Relaxed crystal structures

Y2Fe17C3 (R-3m), relaxed in r2SCAN:
{"group": "R-3m", "cell": {"a": 8.713, "c": 12.533}, "sites": [["Y", "6c", 0, 0, 0.3418], ["Fe", "6c", 0, 0, 0.0961], ["Fe", "9d", 0.5, 0, 0.5], ["Fe", "18f", 0.2835, 0, 0], ["Fe", "18h", 0.1626, 0.8374, 0.1795], ["C", "9e", 0.5, 0, 0]]}

Fe3C (Pnma), relaxed in r2SCAN:
{"group": "Pnma", "cell": {"a": 5.173, "b": 6.519, "c": 4.578}, "sites": [["Fe", "4c", 0.0397, 0.25, 0.8336], ["Fe", "8d", 0.1752, 0.062, 0.3376], ["C", "4c", 0.8729, 0.25, 0.4397]]}

Fe3C (Pnma), relaxed in r2SCAN:
{"group": "Pnma", "cell": {"a": 5.023, "b": 6.623, "c": 4.457}, "sites": [["Fe", "4c", 0.0339, 0.25, 0.8371], ["Fe", "8d", 0.1734, 0.0659, 0.3295], ["C", "4c", 0.876, 0.25, 0.4355]]}

Fe6Zn2C (Fm-3m), relaxed in r2SCAN:
{"group": "Fm-3m", "cell": {"a": 7.443}, "sites": [["C", "4a", 0, 0, 0], ["Zn", "8c", 0.25, 0.25, 0.25], ["Fe", "24e", 0.2617, 0, 0]]}

Fe6Al2C (Fm-3m), relaxed in r2SCAN:
{"group": "Fm-3m", "cell": {"a": 7.457}, "sites": [["C", "4a", 0, 0, 0], ["Al", "8c", 0.25, 0.25, 0.25], ["Fe", "24e", 0.2628, 0, 0]]}

Fe6Ni2C (Fm-3m), relaxed in r2SCAN:
{"group": "Fm-3m", "cell": {"a": 7.329}, "sites": [["C", "4a", 0, 0, 0], ["Ni", "8c", 0.25, 0.25, 0.25], ["Fe", "24e", 0.2593, 0, 0]]}

Fe23B3C3 (R3m), relaxed in r2SCAN:
{"group": "R3m", "cell": {"a": 7.491, "c": 18.36}, "sites": [["Fe", "3a", 0, 0, 0], ["Fe", "3a", 0, 0, 0.2424], ["Fe", "3a", 0, 0, 0.7424], ["Fe", "3a", 0, 0, 0.3743], ["Fe", "3a", 0, 0, 0.608], ["Fe", "9b", 0.49, 0.51, 0.1218], ["Fe", "9b", 0.5126, 0.4874, 0.866], ["Fe", "9b", 0.8838, 0.1162, 0.1099], ["Fe", "9b", 0.1127, 0.8873, 0.8813], ["Fe", "18c", 0.3443, 0.003, -0.0076], ["B", "9b", 0.1827, 0.8173, 0.0839], ["C", "9b", 0.8149, 0.1851, 0.8996]]}

Fe8Ga2C (Cmmm), relaxed in r2SCAN:
{"group": "Cmmm", "cell": {"a": 3.912, "b": 16.683, "c": 3.915}, "sites": [["C", "2a", 0, 0, 0], ["Fe", "2b", 0.5, 0, 0], ["Fe", "2d", 0, 0, 0.5], ["Fe", "4i", 0, 0.1156, 0], ["Ga", "4j", 0, 0.3945, 0.5], ["Fe", "4i", 0, 0.2962, 0], ["Fe", "4j", 0, 0.2034, 0.5]]}

Fe8Zn2C (Cmmm), relaxed in r2SCAN:
{"group": "Cmmm", "cell": {"a": 3.909, "b": 16.362, "c": 3.941}, "sites": [["C", "2a", 0, 0, 0], ["Fe", "2b", 0.5, 0, 0], ["Fe", "2d", 0, 0, 0.5], ["Fe", "4i", 0, 0.1147, 0], ["Zn", "4j", 0, 0.3951, 0.5], ["Fe", "4i", 0, 0.2962, 0], ["Fe", "4j", 0, 0.2027, 0.5]]}

Mn2Fe6C (Fm-3m), relaxed in r2SCAN:
{"group": "Fm-3m", "cell": {"a": 7.334}, "sites": [["C", "4a", 0, 0, 0], ["Mn", "8c", 0.25, 0.25, 0.25], ["Fe", "24e", 0.2633, 0, 0]]}

Mn2Fe8C (Cmmm), relaxed in r2SCAN:
{"group": "Cmmm", "cell": {"a": 3.995, "b": 15.902, "c": 3.988}, "sites": [["C", "2a", 0, 0, 0], ["Mn", "2b", 0.5, 0, 0], ["Mn", "2d", 0, 0, 0.5], ["Fe", "4i", 0, 0.1165, 0], ["Fe", "4j", 0, 0.3895, 0.5], ["Fe", "4i", 0, 0.2958, 0], ["Fe", "4j", 0, 0.2041, 0.5]]}

Mn2Fe8C (Pmma), relaxed in r2SCAN:
{"group": "Pmma", "cell": {"a": 4.042, "b": 4.032, "c": 15.608}, "sites": [["C", "2e", 0.25, 0, 0.0637], ["Mn", "2e", 0.25, 0, 0.939], ["Mn", "2f", 0.25, 0.5, 0.0698], ["Fe", "2e", 0.25, 0, 0.183], ["Fe", "2f", 0.25, 0.5, 0.822], ["Fe", "2e", 0.25, 0, 0.7303], ["Fe", "2f", 0.25, 0.5, 0.269], ["Fe", "2e", 0.25, 0, 0.3621], ["Fe", "2f", 0.25, 0.5, 0.6381], ["Fe", "2e", 0.25, 0, 0.5457], ["Fe", "2f", 0.25, 0.5, 0.454]]}

V2Fe8C (Cmmm), relaxed in r2SCAN:
{"group": "Cmmm", "cell": {"a": 4.068, "b": 15.395, "c": 4.072}, "sites": [["C", "2a", 0, 0, 0], ["V", "2b", 0.5, 0, 0], ["V", "2d", 0, 0, 0.5], ["Fe", "4i", 0, 0.1204, 0], ["Fe", "4j", 0, 0.3937, 0.5], ["Fe", "4i", 0, 0.2967, 0], ["Fe", "4j", 0, 0.2038, 0.5]]}

Mn4Fe6C (Cmmm), relaxed in r2SCAN:
{"group": "Cmmm", "cell": {"a": 4.008, "b": 16.483, "c": 4.008}, "sites": [["C", "2a", 0, 0, 0], ["Mn", "2b", 0.5, 0, 0], ["Mn", "2d", 0, 0, 0.5], ["Mn", "4i", 0, 0.1154, 0], ["Fe", "4j", 0, 0.3843, 0.5], ["Fe", "4i", 0, 0.2925, 0], ["Fe", "4j", 0, 0.206, 0.5]]}
